Relaxed structures: Fm-3m NdS(100) on Cmcm BaZnOS(010)

3 cells of NdS(100) on 2 of BaZnOS(010), with [011] along [100]; the film is strained by +0.2% and −3.0% in the plane and +0.4% along its normal. The learned potential PET-MAD placed the film on the substrate, for up to three pairs of terminations. DFT then relaxed up to 6 Å on each side of the interface, with the rest of the substrate held and the rest of the film rigid, and the same atoms of each slab alone.

The interface (12 Ba, 15 Nd, 12 O, 27 S and 12 Zn atoms), relaxed in r2SCAN+rVV10:
78
Lattice="3.932 0 0 0 12.1887 0 0 0 46.08" pbc="T T F"
S 1.965 1.525 6.751
S 1.965 7.619 6.751
Zn 3.93 1.521 7.919
Ba 1.967 4.568 7.919
Zn 3.93 7.616 7.919
Ba 1.967 10.662 7.919
O 3.928 3.073 9.213
O 3.929 6.058 9.202
O 3.928 9.168 9.213
O 3.929 12.152 9.202
Zn 0 4.57 10.501
Zn 0 10.664 10.501
Ba 1.97 1.526 10.557
Ba 1.97 7.62 10.557
S 1.966 4.571 11.696
S 1.966 10.665 11.696
S 0 1.524 13.148
S 0 7.618 13.148
Ba 0 4.571 14.26
Ba 0 10.665 14.26
Zn 1.966 1.524 14.368
Zn 1.966 7.618 14.368
O 1.966 0 15.632
O 1.966 3.047 15.632
O 1.966 6.094 15.632
O 1.966 9.142 15.632
Zn 1.966 4.571 16.895
Zn 1.966 10.665 16.895
Ba 0 1.524 17.003
Ba 0 7.618 17.003
S 0 4.571 18.115
S 0 10.665 18.115
S 1.965 1.503 19.574
S 1.965 7.576 19.571
Ba 1.965 4.513 20.725
Ba 1.965 10.644 20.686
Zn 3.931 1.495 20.8
Zn 3.931 7.561 20.773
O 3.931 9.071 22.047
O 3.931 2.976 22.098
O 3.931 6.07 22.088
O 3.931 12.172 22.061
Zn 3.931 10.62 23.303
Zn 3.93 4.513 23.373
Ba 1.965 7.58 23.361
Ba 1.965 1.454 23.477
S 1.964 10.602 24.437
S 1.964 4.508 24.549
S 3.928 1.03 26.805
S 3.928 9.068 27.129
Nd 1.962 3.106 27.348
S 3.928 5.071 27.306
Nd 1.962 11.116 27.308
Nd 1.962 7.031 27.476
Nd 3.928 0.961 29.988
S 1.962 2.983 30.145
Nd 3.928 5.02 30.146
Nd 3.928 9.118 30.076
S 1.962 11.137 30.138
S 1.962 7.075 30.19
S 3.927 0.965 32.966
Nd 1.961 2.996 32.966
S 3.927 5.028 32.966
Nd 1.961 7.059 32.966
S 3.927 9.091 32.966
Nd 1.961 11.122 32.966
Nd 3.927 0.969 35.932
S 1.96 3.002 35.913
Nd 3.927 5.032 35.932
S 1.96 7.064 35.913
Nd 3.927 9.095 35.932
S 1.96 11.127 35.913
Nd 1.961 3.004 38.761
Nd 1.961 7.067 38.761
Nd 1.961 11.13 38.761
S 3.928 0.973 39.033
S 3.928 5.036 39.033
S 3.928 9.098 39.033

The strained slab of Fm-3m NdS(100) alone (15 Nd and 15 S atoms), relaxed in r2SCAN+rVV10:
30
Lattice="3.932 0 0 0 12.1887 0 0 0 25.6" pbc="T T F"
S 3.93 0.88 6.889
S 3.93 4.943 6.889
S 3.93 9.006 6.889
Nd 1.964 2.912 7.281
Nd 1.964 6.975 7.281
Nd 1.964 11.038 7.281
Nd 3.93 0.88 9.898
Nd 3.93 4.942 9.898
Nd 3.93 9.005 9.898
S 1.964 2.911 10.01
S 1.964 6.974 10.01
S 1.964 11.037 10.01
S 3.929 0.878 12.8
Nd 1.963 2.909 12.8
S 3.929 4.941 12.8
Nd 1.963 6.972 12.8
S 3.929 9.004 12.8
Nd 1.963 11.035 12.8
S 1.963 2.915 15.748
S 1.963 6.978 15.748
S 1.963 11.041 15.748
Nd 3.929 0.883 15.767
Nd 3.929 4.946 15.767
Nd 3.929 9.008 15.767
Nd 1.964 2.917 18.595
Nd 1.964 6.98 18.595
Nd 1.964 11.043 18.595
S 3.931 0.886 18.868
S 3.931 4.949 18.868
S 3.931 9.012 18.868
